Relaxed structures from a DFT study of an adlayer of CH3C on Ni/Si-terminated NiSi(010) (axes b < a < c)

They can include metastable forms and reference structures, such as a clean host or a free molecule. Learned potentials proposed many of the starting structures, and made any amorphous part.

A slab (C8H12Ni40Si40), relaxed in rev-vdW-DF2 with the first 32 atoms held:
100
Lattice="11.2008 0 0 -5.6004 10.3126 0 0 0 22.5" pbc="T T F"
Ni 1.742 0.04 6
Ni 7.342 0.04 6
Si -0.473 0.931 6
Si 5.128 0.931 6
Ni 1.058 2.618 6
Ni 6.659 2.618 6
Si 3.273 3.509 6
Si 8.873 3.509 6
Ni 1.742 5.196 6
Ni 7.343 5.196 6
Si -0.473 6.087 6
Si 5.128 6.087 6
Ni 1.058 7.774 6
Ni 6.659 7.774 6
Si -2.328 8.666 6
Si 3.273 8.666 6
Si 2.328 1.647 7.682
Si 7.928 1.647 7.682
Ni -1.058 2.538 7.682
Ni 4.542 2.538 7.682
Si 0.473 4.225 7.682
Si 6.073 4.225 7.682
Ni -1.742 5.117 7.682
Ni 3.858 5.117 7.682
Si -3.273 6.803 7.682
Si 2.328 6.803 7.682
Ni -1.058 7.695 7.682
Ni 4.542 7.695 7.682
Si 0.473 9.382 7.682
Si 6.073 9.382 7.682
Ni -1.742 10.273 7.682
Ni 3.858 10.273 7.682
Si -0.452 0.884 9.328
Ni 1.039 2.63 9.306
Si 3.232 3.543 9.322
Si 8.84 3.557 9.309
Si -2.358 8.701 9.319
Si 3.24 8.69 9.316
Ni 1.746 0.058 9.382
Ni 7.334 0.051 9.384
Si 5.114 0.917 9.373
Ni 6.657 2.618 9.392
Ni 1.741 5.231 9.387
Ni 7.33 5.217 9.403
Si 5.129 6.041 9.361
Si -0.466 6.077 9.356
Ni 1.063 7.801 9.39
Ni 6.669 7.773 9.365
Ni -1.05 2.523 10.822
Ni 4.479 2.536 10.927
Ni -1.071 7.718 10.873
Ni 4.537 7.673 10.854
Si 8.045 1.615 10.98
Si 2.264 1.686 11.019
Si 0.441 4.224 10.994
Si 6.016 4.199 11.036
Si 6.073 9.369 11.025
Ni -1.724 5.116 11.103
Ni 3.861 5.096 11.138
Si -3.245 6.811 11.08
Si 2.356 6.813 11.08
Si 0.405 9.465 11.069
Ni 3.917 10.228 11.089
Ni -1.753 10.305 11.116
Ni 6.698 2.519 12.45
Ni 1.722 0.093 12.596
Ni 7.381 0.087 12.614
Ni 0.919 2.677 12.565
Ni 1.647 5.235 12.574
Ni 7.296 5.172 12.558
Ni 6.591 7.829 12.58
Ni 0.996 7.876 12.555
Si 3.097 3.399 12.744
Si 8.862 3.378 12.656
Si 3.267 8.546 12.678
Si -2.383 8.57 12.685
Si -0.49 0.903 12.789
Si -0.485 6.117 12.759
Si 5.135 6.074 12.786
Si 4.505 1.35 12.934
C -0.943 2.504 13.629
C -0.96 7.688 13.62
C 4.678 7.665 13.638
C 6.164 1.091 13.696
C 6.579 1.254 15.138
C -0.6 2.897 15.056
H -0.411 3.981 15.146
C -0.625 8.059 15.052
C 5.012 8.052 15.068
H 7.677 1.312 15.239
H -0.566 9.15 15.185
H 5.18 9.139 15.169
H 0.293 2.372 15.432
H 5.915 7.54 15.438
H 0.327 7.618 15.392
H 6.154 2.175 15.576
H -1.441 2.655 15.734
H -1.421 7.692 15.727
H 4.176 7.784 15.741
H 6.238 0.41 15.761

A slab (C12H18Ni40Si40), relaxed in rev-vdW-DF2 with the first 32 atoms held:
110
Lattice="11.2008 0 0 -5.6004 10.3126 0 0 0 22.5" pbc="T T F"
Ni 1.742 0.04 6
Ni 7.342 0.04 6
Si -0.473 0.931 6
Si 5.128 0.931 6
Ni 1.058 2.618 6
Ni 6.659 2.618 6
Si 3.273 3.509 6
Si 8.873 3.509 6
Ni 1.742 5.196 6
Ni 7.343 5.196 6
Si -0.473 6.087 6
Si 5.128 6.087 6
Ni 1.058 7.774 6
Ni 6.659 7.774 6
Si -2.328 8.666 6
Si 3.273 8.666 6
Si 2.328 1.647 7.682
Si 7.928 1.647 7.682
Ni -1.058 2.538 7.682
Ni 4.542 2.538 7.682
Si 0.473 4.225 7.682
Si 6.073 4.225 7.682
Ni -1.742 5.117 7.682
Ni 3.858 5.117 7.682
Si -3.273 6.803 7.682
Si 2.328 6.803 7.682
Ni -1.058 7.695 7.682
Ni 4.542 7.695 7.682
Si 0.473 9.382 7.682
Si 6.073 9.382 7.682
Ni -1.742 10.273 7.682
Ni 3.858 10.273 7.682
Si -0.44 0.921 9.326
Si 5.149 0.89 9.348
Si 3.226 3.505 9.292
Si 8.857 3.54 9.325
Si -0.461 6.048 9.328
Ni 1.032 7.791 9.298
Si -2.336 8.708 9.333
Si 3.245 8.68 9.331
Ni 1.734 0.048 9.417
Ni 7.336 0.065 9.398
Ni 1.075 2.622 9.386
Ni 6.663 2.644 9.368
Ni 1.736 5.19 9.367
Ni 7.348 5.22 9.381
Si 5.139 6.112 9.36
Ni 6.657 7.796 9.421
Ni 4.54 2.53 10.842
Ni -1.054 2.536 10.887
Si 2.282 6.812 10.912
Ni -1.012 7.686 10.88
Ni 3.861 10.307 10.949
Si 7.948 1.697 11.049
Si 6.011 4.291 11.03
Ni 3.838 5.09 10.982
Si -3.172 6.796 11.018
Si 2.364 1.615 11.091
Si 0.501 4.238 11.087
Ni -1.682 5.098 11.086
Ni 4.438 7.698 11.06
Si 0.502 9.373 11.085
Si 5.977 9.374 11.075
Ni -1.697 10.251 11.113
Ni 6.635 7.655 12.505
Ni 1.646 0.012 12.585
Ni 7.392 0.125 12.598
Ni 1.001 2.635 12.578
Ni 6.603 2.75 12.568
Ni 7.361 5.242 12.597
Ni 1.057 7.731 12.602
Si 5.179 0.97 12.718
Si 3.254 3.356 12.679
Si 8.861 3.423 12.659
Ni 1.842 5.313 12.684
Si -2.364 8.547 12.684
Si -0.514 6.109 12.792
Si 4.334 6.204 12.891
Si 3.227 8.547 12.851
Si 10.588 0.811 12.968
C -0.869 2.602 13.534
C 4.68 2.504 13.64
C 6.02 6.115 13.63
C -1.017 7.64 13.705
C 2.748 6.91 13.77
C 3.631 10.077 13.751
C -0.43 3.112 14.907
H -0.319 4.213 14.929
C 8.733 0.119 15.148
C 4.928 2.779 15.11
C 6.388 6.314 15.089
H 8.462 1.185 15.232
H 0.53 2.679 15.239
H 7.478 6.248 15.246
C -0.806 7.994 15.162
H 4.993 3.858 15.319
C 2.648 6.823 15.288
H -0.357 8.997 15.285
H 6.072 7.311 15.448
H 2.248 9.844 15.438
H 5.858 2.31 15.471
H 2.433 5.794 15.621
H 4.096 2.38 15.72
H -1.185 2.843 15.672
H 5.911 5.569 15.749
H -0.162 7.269 15.681
H 1.861 7.473 15.693
H -1.774 8.015 15.696
H 3.595 7.132 15.766
H 3.922 10.233 15.898

A slab (C12H18Ni40Si40), relaxed in rev-vdW-DF2 with the first 32 atoms held:
110
Lattice="11.2008 0 0 -5.6004 10.3126 0 0 0 22.5" pbc="T T F"
Ni 1.742 0.04 6
Ni 7.342 0.04 6
Si -0.473 0.931 6
Si 5.128 0.931 6
Ni 1.058 2.618 6
Ni 6.659 2.618 6
Si 3.273 3.509 6
Si 8.873 3.509 6
Ni 1.742 5.196 6
Ni 7.343 5.196 6
Si -0.473 6.087 6
Si 5.128 6.087 6
Ni 1.058 7.774 6
Ni 6.659 7.774 6
Si -2.328 8.666 6
Si 3.273 8.666 6
Si 2.328 1.647 7.682
Si 7.928 1.647 7.682
Ni -1.058 2.538 7.682
Ni 4.542 2.538 7.682
Si 0.473 4.225 7.682
Si 6.073 4.225 7.682
Ni -1.742 5.117 7.682
Ni 3.858 5.117 7.682
Si -3.273 6.803 7.682
Si 2.328 6.803 7.682
Ni -1.058 7.695 7.682
Ni 4.542 7.695 7.682
Si 0.473 9.382 7.682
Si 6.073 9.382 7.682
Ni -1.742 10.273 7.682
Ni 3.858 10.273 7.682
Si -0.435 0.893 9.297
Si 5.14 0.951 9.348
Ni 1.035 2.629 9.313
Si 3.228 3.488 9.309
Si 8.866 3.547 9.327
Si -0.432 6.055 9.336
Si 5.159 6.129 9.331
Si -2.368 8.668 9.298
Ni 1.732 0.027 9.382
Ni 7.357 0.058 9.369
Ni 6.652 2.638 9.396
Ni 1.729 5.207 9.386
Ni 7.339 5.211 9.41
Ni 1.077 7.809 9.374
Ni 6.67 7.799 9.428
Si 3.282 8.661 9.355
Ni 3.833 5.122 10.84
Ni -1.028 7.709 10.835
Si 2.265 1.631 10.942
Ni -1.019 2.512 10.857
Si 8.012 1.659 11
Si 5.969 4.184 11.032
Si 2.333 6.838 11.048
Si 0.428 9.485 11.046
Ni -1.746 10.252 10.978
Ni 3.905 10.282 10.979
Ni 4.422 2.524 11.056
Si 0.522 4.174 11.115
Ni -1.656 5.089 11.072
Si -3.163 6.782 11.052
Ni 4.521 7.702 11.095
Si 6.063 9.442 11.149
Ni 6.665 2.552 12.519
Ni 7.351 5.119 12.466
Ni 6.673 7.726 12.508
Ni 7.35 0.165 12.607
Si 8.903 3.393 12.648
Ni 1.811 5.287 12.595
Ni 1.01 7.927 12.55
Ni 1.868 0.124 12.715
Ni 1.019 2.482 12.659
Si 5.138 5.931 12.663
Si -0.405 6.141 12.691
Si -2.316 8.506 12.698
Si 3.202 8.727 12.683
Si 4.311 1.058 12.899
Si 3.244 3.45 12.851
Si 10.515 0.76 13.027
C -0.933 2.53 13.635
C 3.735 5.059 13.63
C -0.896 7.66 13.643
C 6.001 1.061 13.65
C 2.723 1.809 13.772
C 3.901 9.815 13.982
C 3.393 5.504 15.049
C 6.271 1.387 15.108
C -0.725 2.977 15.082
H -0.284 3.99 15.139
H 3.272 6.599 15.119
C -0.576 7.947 15.095
H 7.334 1.605 15.286
C 2.571 1.693 15.287
H -0.406 9.02 15.274
H 5.694 2.27 15.44
H 2.463 5.048 15.426
H 0.321 7.403 15.437
C 3.655 9.811 15.462
H 1.887 0.872 15.558
H -0.066 2.3 15.645
H 9.511 3.023 15.621
H 2.175 2.615 15.74
H 4.206 5.221 15.747
H -1.419 7.637 15.741
H 2.709 9.311 15.726
H 5.989 0.553 15.777
H 3.536 1.475 15.775
H 9.241 0.511 15.896
H 4.469 9.26 15.971

A slab (C12H18Ni40Si40), relaxed in rev-vdW-DF2 with the first 32 atoms held:
110
Lattice="11.2008 0 0 -5.6004 10.3126 0 0 0 22.5" pbc="T T F"
Ni 1.742 0.04 6
Ni 7.342 0.04 6
Si -0.473 0.931 6
Si 5.128 0.931 6
Ni 1.058 2.618 6
Ni 6.659 2.618 6
Si 3.273 3.509 6
Si 8.873 3.509 6
Ni 1.742 5.196 6
Ni 7.343 5.196 6
Si -0.473 6.087 6
Si 5.128 6.087 6
Ni 1.058 7.774 6
Ni 6.659 7.774 6
Si -2.328 8.666 6
Si 3.273 8.666 6
Si 2.328 1.647 7.682
Si 7.928 1.647 7.682
Ni -1.058 2.538 7.682
Ni 4.542 2.538 7.682
Si 0.473 4.225 7.682
Si 6.073 4.225 7.682
Ni -1.742 5.117 7.682
Ni 3.858 5.117 7.682
Si -3.273 6.803 7.682
Si 2.328 6.803 7.682
Ni -1.058 7.695 7.682
Ni 4.542 7.695 7.682
Si 0.473 9.382 7.682
Si 6.073 9.382 7.682
Ni -1.742 10.273 7.682
Ni 3.858 10.273 7.682
Ni 7.357 0.047 9.337
Si -0.454 0.945 9.313
Si 5.156 0.954 9.345
Ni 1.025 2.641 9.343
Si 3.238 3.498 9.319
Si -0.434 6.052 9.328
Si 5.162 6.124 9.329
Si 3.262 8.613 9.342
Si -2.351 8.692 9.289
Ni 1.726 0.033 9.369
Ni 6.66 2.643 9.387
Si 8.919 3.522 9.393
Ni 1.723 5.197 9.4
Ni 7.35 5.201 9.421
Ni 1.068 7.8 9.359
Ni 6.668 7.801 9.409
Ni -1.005 7.721 10.834
Si 2.315 1.616 10.899
Ni 3.857 5.122 10.88
Ni 3.874 10.226 10.874
Si 7.982 1.614 10.991
Si 5.977 4.238 11.038
Si -3.138 6.848 10.983
Ni -1.705 10.261 10.985
Ni -1.031 2.482 11.132
Ni 4.436 2.555 11.067
Si 0.484 4.171 11.142
Ni -1.683 5.113 11.065
Si 2.307 6.836 11.051
Ni 4.518 7.647 11.118
Si 6.058 9.386 11.112
Si 0.482 9.5 11.075
Ni 6.604 2.543 12.48
Ni 7.338 5.275 12.473
Ni 1.123 2.439 12.622
Si 8.713 3.479 12.623
Ni 1.762 5.278 12.591
Ni 6.84 7.782 12.595
Ni 1.044 7.94 12.588
Ni 1.906 0.088 12.652
Ni 7.42 0.186 12.679
Si 10.685 0.749 12.749
Si -0.397 6.161 12.708
Si -2.198 8.559 12.725
Si 3.269 8.751 12.743
Si 4.345 1.082 12.912
Si 3.243 3.49 12.867
Si 4.828 6.065 12.878
C 6.023 1.082 13.688
C 2.744 1.808 13.746
C -0.828 7.681 13.691
C 3.495 5.081 13.773
C 6.399 6.32 13.774
C 3.812 10.169 13.814
C 6.209 1.439 15.15
C 2.485 1.703 15.245
C 6.807 6.189 15.212
C -0.539 7.922 15.16
C 3.214 5.32 15.252
H -3.298 6.228 15.332
H -0.232 8.963 15.346
C 3.742 10.276 15.318
H 7.231 1.785 15.361
H 3.004 6.386 15.449
H 1.483 2.08 15.509
H 5.517 2.244 15.46
H 0.268 7.266 15.528
H 2.538 0.654 15.583
H 2.338 4.749 15.599
H 6.459 5.233 15.644
H 9.3 1.011 15.661
H 2.864 9.75 15.728
H 6.005 0.578 15.813
H 3.218 2.28 15.835
H 6.374 7.003 15.821
H -1.435 7.73 15.778
H 4.642 9.825 15.778
H 4.073 5.032 15.887

A slab (C12H18Ni40Si40), relaxed in rev-vdW-DF2 with the first 32 atoms held:
110
Lattice="11.2008 0 0 -5.6004 10.3126 0 0 0 22.5" pbc="T T F"
Ni 1.742 0.04 6
Ni 7.342 0.04 6
Si -0.473 0.931 6
Si 5.128 0.931 6
Ni 1.058 2.618 6
Ni 6.659 2.618 6
Si 3.273 3.509 6
Si 8.873 3.509 6
Ni 1.742 5.196 6
Ni 7.343 5.196 6
Si -0.473 6.087 6
Si 5.128 6.087 6
Ni 1.058 7.774 6
Ni 6.659 7.774 6
Si -2.328 8.666 6
Si 3.273 8.666 6
Si 2.328 1.647 7.682
Si 7.928 1.647 7.682
Ni -1.058 2.538 7.682
Ni 4.542 2.538 7.682
Si 0.473 4.225 7.682
Si 6.073 4.225 7.682
Ni -1.742 5.117 7.682
Ni 3.858 5.117 7.682
Si -3.273 6.803 7.682
Si 2.328 6.803 7.682
Ni -1.058 7.695 7.682
Ni 4.542 7.695 7.682
Si 0.473 9.382 7.682
Si 6.073 9.382 7.682
Ni -1.742 10.273 7.682
Ni 3.858 10.273 7.682
Si -0.462 0.864 9.341
Ni 1.037 2.622 9.296
Si 3.244 3.51 9.328
Si 8.862 3.539 9.323
Si -0.438 6.046 9.327
Si 5.15 6.111 9.338
Ni 1.05 7.803 9.315
Si -2.358 8.691 9.296
Ni 1.726 0.031 9.387
Ni 7.357 0.057 9.366
Si 5.139 0.967 9.374
Ni 6.658 2.647 9.437
Ni 1.741 5.215 9.378
Ni 7.33 5.204 9.415
Ni 6.668 7.786 9.408
Si 3.277 8.673 9.371
Ni -1.034 7.697 10.835
Si 2.281 1.665 10.934
Ni -1.001 2.499 10.862
Ni 3.852 5.143 10.928
Si 8.039 1.62 11.015
Si -3.151 6.793 11.004
Si 2.266 6.861 11.03
Si 0.433 9.452 11.021
Ni -1.747 10.277 11.012
Ni 4.438 2.584 11.083
Si 0.495 4.201 11.063
Si 5.988 4.261 11.097
Ni -1.677 5.066 11.058
Ni 4.512 7.648 11.079
Si 6.101 9.354 11.134
Ni 3.917 10.224 11.122
Ni 6.667 2.541 12.492
Ni 7.444 5.175 12.545
Ni 7.317 0.12 12.601
Ni 1.057 2.569 12.622
Ni 1.694 5.31 12.585
Ni 6.807 7.709 12.602
Ni 0.934 7.905 12.593
Ni 1.848 0.146 12.692
Si 8.921 3.346 12.668
Si -0.48 6.106 12.733
Si -2.249 8.564 12.711
Si 3.13 8.596 12.73
Si -0.485 0.917 12.818
Si 4.332 1.13 12.911
Si 3.195 3.541 12.885
Si 4.635 6.17 12.937
C 6.015 1.037 13.653
C -0.974 2.458 13.729
C 6.317 6.159 13.695
C -0.892 7.66 13.681
C 2.761 1.863 13.777
C 3.363 5.127 13.833
C 6.364 1.223 15.118
C -0.822 2.782 15.201
C 6.662 6.073 15.161
C -0.639 7.869 15.163
H 7.444 1.098 15.3
C 2.644 1.751 15.293
C 3.035 5.334 15.304
H 7.752 6.033 15.331
H -0.356 3.772 15.36
H -0.367 8.912 15.387
H 6.097 2.24 15.462
H 2.778 6.388 15.505
H 0.178 7.228 15.532
H 2.479 0.708 15.609
H 2.175 4.721 15.62
H 6.22 5.17 15.62
H -0.217 2.033 15.733
H 1.82 2.354 15.694
H 9.391 2.814 15.695
H 6.272 6.946 15.716
H 5.829 0.514 15.772
H 3.569 2.101 15.786
H -1.544 7.633 15.753
H 3.886 5.069 15.958

A slab (C16H24Ni40Si40), relaxed in rev-vdW-DF2 with the first 32 atoms held:
120
Lattice="11.2008 0 0 -5.6004 10.3126 0 0 0 22.5" pbc="T T F"
Ni 1.742 0.04 6
Ni 7.342 0.04 6
Si -0.473 0.931 6
Si 5.128 0.931 6
Ni 1.058 2.618 6
Ni 6.659 2.618 6
Si 3.273 3.509 6
Si 8.873 3.509 6
Ni 1.742 5.196 6
Ni 7.343 5.196 6
Si -0.473 6.087 6
Si 5.128 6.087 6
Ni 1.058 7.774 6
Ni 6.659 7.774 6
Si -2.328 8.666 6
Si 3.273 8.666 6
Si 2.328 1.647 7.682
Si 7.928 1.647 7.682
Ni -1.058 2.538 7.682
Ni 4.542 2.538 7.682
Si 0.473 4.225 7.682
Si 6.073 4.225 7.682
Ni -1.742 5.117 7.682
Ni 3.858 5.117 7.682
Si -3.273 6.803 7.682
Si 2.328 6.803 7.682
Ni -1.058 7.695 7.682
Ni 4.542 7.695 7.682
Si 0.473 9.382 7.682
Si 6.073 9.382 7.682
Ni -1.742 10.273 7.682
Ni 3.858 10.273 7.682
Si -0.455 0.937 9.301
Ni 1.03 2.629 9.314
Si 3.262 3.491 9.318
Ni 1.774 5.21 9.314
Si -0.403 6.063 9.295
Si 5.136 6.115 9.344
Si -2.37 8.69 9.292
Ni 1.719 0.046 9.389
Ni 7.347 0.06 9.354
Si 5.147 0.96 9.352
Ni 6.655 2.644 9.411
Si 8.89 3.504 9.37
Ni 7.34 5.179 9.424
Ni 1.08 7.804 9.389
Ni 6.66 7.791 9.447
Si 3.254 8.61 9.358
Ni -1.016 7.708 10.809
Si 2.266 1.675 10.949
Ni 3.826 5.105 10.916
Ni 3.845 10.256 10.867
Si 0.546 4.207 10.961
Ni -1.622 5.08 11.024
Si -3.12 6.742 10.967
Ni -1.734 10.272 10.978
Si 7.983 1.703 11.051
Ni -1.027 2.502 11.067
Ni 4.427 2.546 11.087
Si 5.974 4.221 11.085
Si 2.263 6.788 11.138
Ni 4.484 7.629 11.126
Si 6.024 9.407 11.115
Si 0.463 9.496 11.073
Ni 6.77 7.686 12.428
Ni 7.414 0.198 12.639
Ni 7.349 5.151 12.632
Ni 0.96 7.919 12.608
Si -2.255 8.542 12.646
Ni 1.89 0.165 12.656
Si 10.696 0.745 12.739
Ni 1.006 2.593 12.713
Ni 6.656 2.629 12.674
Ni 1.679 5.114 12.682
Si 3.237 8.761 12.725
Si -0.478 6.087 12.813
Si 4.361 1.093 12.895
Si 3.254 3.428 12.934
Si -1.552 3.706 12.928
Si 4.822 5.996 12.887
C 6.016 0.979 13.704
C 7.98 3.622 13.713
C -0.94 7.661 13.682
C 2.765 1.763 13.802
C -0.004 4.454 13.796
C 3.531 5.015 13.837
C 6.382 6.385 13.774
C 3.842 10.154 13.807
C 6.146 0.941 15.208
C 7.766 3.684 15.208
C 6.674 6.783 15.19
C -0.777 7.881 15.186
C 2.581 1.56 15.301
C 0.093 4.47 15.316
C 3.837 10.207 15.317
C 3.462 5.177 15.35
H -3.453 6.973 15.353
H 7.172 1.121 15.545
H 6.699 3.677 15.48
H 6.133 7.707 15.454
H 0.281 7.883 15.499
H -1.215 8.84 15.503
H 2.833 0.527 15.598
H 1.537 1.729 15.611
H 8.2 4.604 15.635
H 3.168 6.202 15.638
H 0.249 10.267 15.596
H 9.355 0.925 15.706
H 5.496 1.686 15.701
H 8.25 2.838 15.724
H 0.452 3.51 15.717
H 0.768 5.257 15.678
H 4.783 9.799 15.718
H 2.743 4.486 15.81
H -0.893 4.655 15.776
H 4.443 4.978 15.819
H -1.279 7.092 15.773
H 3.015 9.615 15.751
H 3.215 2.238 15.899
H 6.353 6.01 15.91

A slab (C16H24Ni40Si40), relaxed in rev-vdW-DF2 with the first 32 atoms held:
120
Lattice="11.2008 0 0 -5.6004 10.3126 0 0 0 22.5" pbc="T T F"
Ni 1.742 0.04 6
Ni 7.342 0.04 6
Si -0.473 0.931 6
Si 5.128 0.931 6
Ni 1.058 2.618 6
Ni 6.659 2.618 6
Si 3.273 3.509 6
Si 8.873 3.509 6
Ni 1.742 5.196 6
Ni 7.343 5.196 6
Si -0.473 6.087 6
Si 5.128 6.087 6
Ni 1.058 7.774 6
Ni 6.659 7.774 6
Si -2.328 8.666 6
Si 3.273 8.666 6
Si 2.328 1.647 7.682
Si 7.928 1.647 7.682
Ni -1.058 2.538 7.682
Ni 4.542 2.538 7.682
Si 0.473 4.225 7.682
Si 6.073 4.225 7.682
Ni -1.742 5.117 7.682
Ni 3.858 5.117 7.682
Si -3.273 6.803 7.682
Si 2.328 6.803 7.682
Ni -1.058 7.695 7.682
Ni 4.542 7.695 7.682
Si 0.473 9.382 7.682
Si 6.073 9.382 7.682
Ni -1.742 10.273 7.682
Ni 3.858 10.273 7.682
Si -0.457 0.92 9.301
Ni 1.025 2.62 9.31
Si 3.208 3.452 9.303
Si 8.878 3.543 9.343
Si 5.183 6.145 9.296
Si -2.34 8.682 9.319
Si 3.265 8.68 9.336
Ni 1.739 0.033 9.36
Ni 7.352 0.068 9.364
Si 5.128 0.914 9.364
Ni 6.657 2.612 9.401
Ni 1.722 5.197 9.371
Ni 7.355 5.218 9.448
Si -0.449 6.049 9.357
Ni 1.059 7.805 9.365
Ni 6.69 7.813 9.432
Ni 3.836 5.115 10.766
Ni -1.049 2.507 10.941
Ni -1.033 7.695 10.905
Si 2.257 1.585 10.972
Ni 4.428 2.474 11.033
Si 5.918 4.159 10.952
Si 2.361 6.84 11.004
Ni 4.535 7.716 11.031
Ni 3.888 10.305 10.975
Si 7.992 1.706 11.058
Si 0.544 4.149 11.111
Ni -1.669 5.066 11.126
Si -3.161 6.845 11.092
Si 0.488 9.464 11.074
Si 6.043 9.485 11.079
Ni -1.719 10.205 11.062
Ni 7.241 5.12 12.4
Ni 1.886 5.251 12.54
Ni 6.592 7.811 12.525
Ni 7.405 0.183 12.636
Ni 6.615 2.632 12.644
Si 5.045 5.967 12.602
Ni 1.118 7.883 12.557
Ni 1.091 2.501 12.691
Si -0.298 6.108 12.663
Si 3.251 8.712 12.668
Ni 1.642 0.09 12.832
Si 3.276 3.413 12.842
Si 4.379 1.08 12.921
Si 9.195 3.509 12.894
Si -1.818 8.528 12.951
Si 10.528 0.806 13.067
C 3.72 5.05 13.619
C 6.044 1.045 13.722
C -3.462 8.736 13.742
C 2.768 1.742 13.799
C -0.693 2.551 13.804
C 7.611 3.831 13.768
C -0.532 7.526 13.847
C 3.83 9.882 13.955
C 3.372 5.47 15.044
H 3.18 6.555 15.114
C 6.24 1.08 15.218
C 7.251 4.205 15.173
C -3.812 8.437 15.178
C 2.78 1.724 15.325
C -0.583 2.752 15.316
H 6.167 4.37 15.289
C -0.23 7.485 15.331
H 6.302 8.313 15.322
H 2.472 4.956 15.423
C 3.601 9.796 15.441
H 7.283 1.286 15.491
H 7.766 5.134 15.478
H -3.32 7.515 15.535
H 0.033 3.635 15.564
H 0.575 6.765 15.553
H 5.968 0.114 15.677
H 3.243 0.797 15.705
H 5.612 1.848 15.7
H 3.359 2.566 15.743
H 4.197 5.241 15.745
H 0.097 8.464 15.713
H 2.68 9.24 15.681
H 1.774 1.784 15.754
H -0.134 1.884 15.823
H -1.571 2.91 15.781
H -3.492 9.257 15.848
H 9.139 0.469 15.927
H 7.548 3.424 15.894
H -1.114 7.185 15.923
H 4.439 9.261 15.925

A slab (C16H24Ni40Si40), relaxed in rev-vdW-DF2 with the first 32 atoms held:
120
Lattice="11.2008 0 0 -5.6004 10.3126 0 0 0 22.5" pbc="T T F"
Ni 1.742 0.04 6
Ni 7.342 0.04 6
Si -0.473 0.931 6
Si 5.128 0.931 6
Ni 1.058 2.618 6
Ni 6.659 2.618 6
Si 3.273 3.509 6
Si 8.873 3.509 6
Ni 1.742 5.196 6
Ni 7.343 5.196 6
Si -0.473 6.087 6
Si 5.128 6.087 6
Ni 1.058 7.774 6
Ni 6.659 7.774 6
Si -2.328 8.666 6
Si 3.273 8.666 6
Si 2.328 1.647 7.682
Si 7.928 1.647 7.682
Ni -1.058 2.538 7.682
Ni 4.542 2.538 7.682
Si 0.473 4.225 7.682
Si 6.073 4.225 7.682
Ni -1.742 5.117 7.682
Ni 3.858 5.117 7.682
Si -3.273 6.803 7.682
Si 2.328 6.803 7.682
Ni -1.058 7.695 7.682
Ni 4.542 7.695 7.682
Si 0.473 9.382 7.682
Si 6.073 9.382 7.682
Ni -1.742 10.273 7.682
Ni 3.858 10.273 7.682
Si -0.456 0.943 9.322
Si 5.164 0.863 9.341
Si 3.229 3.505 9.29
Si 8.848 3.542 9.326
Ni 1.744 5.194 9.347
Si -0.464 6.059 9.333
Ni 1.021 7.792 9.293
Si -2.328 8.686 9.345
Si 3.225 8.683 9.319
Ni 1.734 0.037 9.41
Ni 7.337 0.075 9.406
Ni 1.063 2.628 9.376
Ni 6.672 2.635 9.361
Ni 7.353 5.229 9.39
Si 5.132 6.102 9.351
Ni 6.666 7.779 9.444
Ni 4.562 2.496 10.818
Ni 9.429 0.027 10.938
Ni -1.09 2.55 10.932
Si 2.269 6.809 10.914
Ni -1.025 7.662 10.945
Si 2.419 1.606 11.029
Si 5.999 4.279 10.985
Ni 3.847 5.089 11
Ni 4.432 7.688 11.03
Si 5.923 9.375 10.983
Si 7.927 1.774 11.123
Si 0.536 4.236 11.061
Ni -1.679 5.092 11.081
Si -3.182 6.813 11.093
Si 0.542 9.348 11.118
Ni -1.676 10.191 11.111
Ni 1.526 0.029 12.518
Ni 1.072 2.614 12.525
Ni 7.406 0.151 12.621
Ni 6.477 2.81 12.619
Ni 6.608 7.773 12.615
Si 5.138 0.99 12.733
Si 3.284 3.327 12.663
Ni 1.875 5.276 12.676
Ni 7.188 5.289 12.675
Ni 1.101 7.688 12.657
Si -0.465 6.036 12.83
Si 3.251 8.586 12.822
Si -1.863 3.629 12.9
Si 4.316 6.265 12.894
Si -1.956 8.604 12.913
Si 10.552 0.893 12.963
C 4.548 2.44 13.747
C -0.544 2.614 13.734
C -3.563 8.962 13.737
C 7.71 3.731 13.754
C 5.949 6.279 13.755
C 2.715 6.946 13.756
C 3.661 10.095 13.771
C -0.711 7.582 13.858
C -0.06 2.867 15.16
C 6.111 6.408 15.247
C -3.812 9.367 15.166
C 3.278 10.292 15.233
C 4.507 2.527 15.257
C 7.644 3.658 15.255
H 0.294 3.906 15.284
C 2.591 6.841 15.272
H 0.777 2.202 15.432
C -0.679 7.591 15.376
H -4.88 9.558 15.367
H -3.253 10.285 15.419
H 8.946 1.034 15.532
H 2.253 9.951 15.452
H 3.551 2.121 15.637
H 7.909 2.643 15.596
H 4.565 3.567 15.622
H 2.164 5.869 15.57
H 7.168 6.407 15.555
H 5.664 7.347 15.615
H 5.319 1.953 15.731
H 6.65 3.873 15.658
H 8.36 4.353 15.73
H 1.95 7.628 15.69
H 5.605 5.588 15.785
H -0.062 6.776 15.782
H 3.572 6.924 15.766
H -1.692 7.455 15.794
H -0.29 8.543 15.779
H -0.861 2.698 15.904
H -3.47 8.592 15.875
H 3.957 9.724 15.898
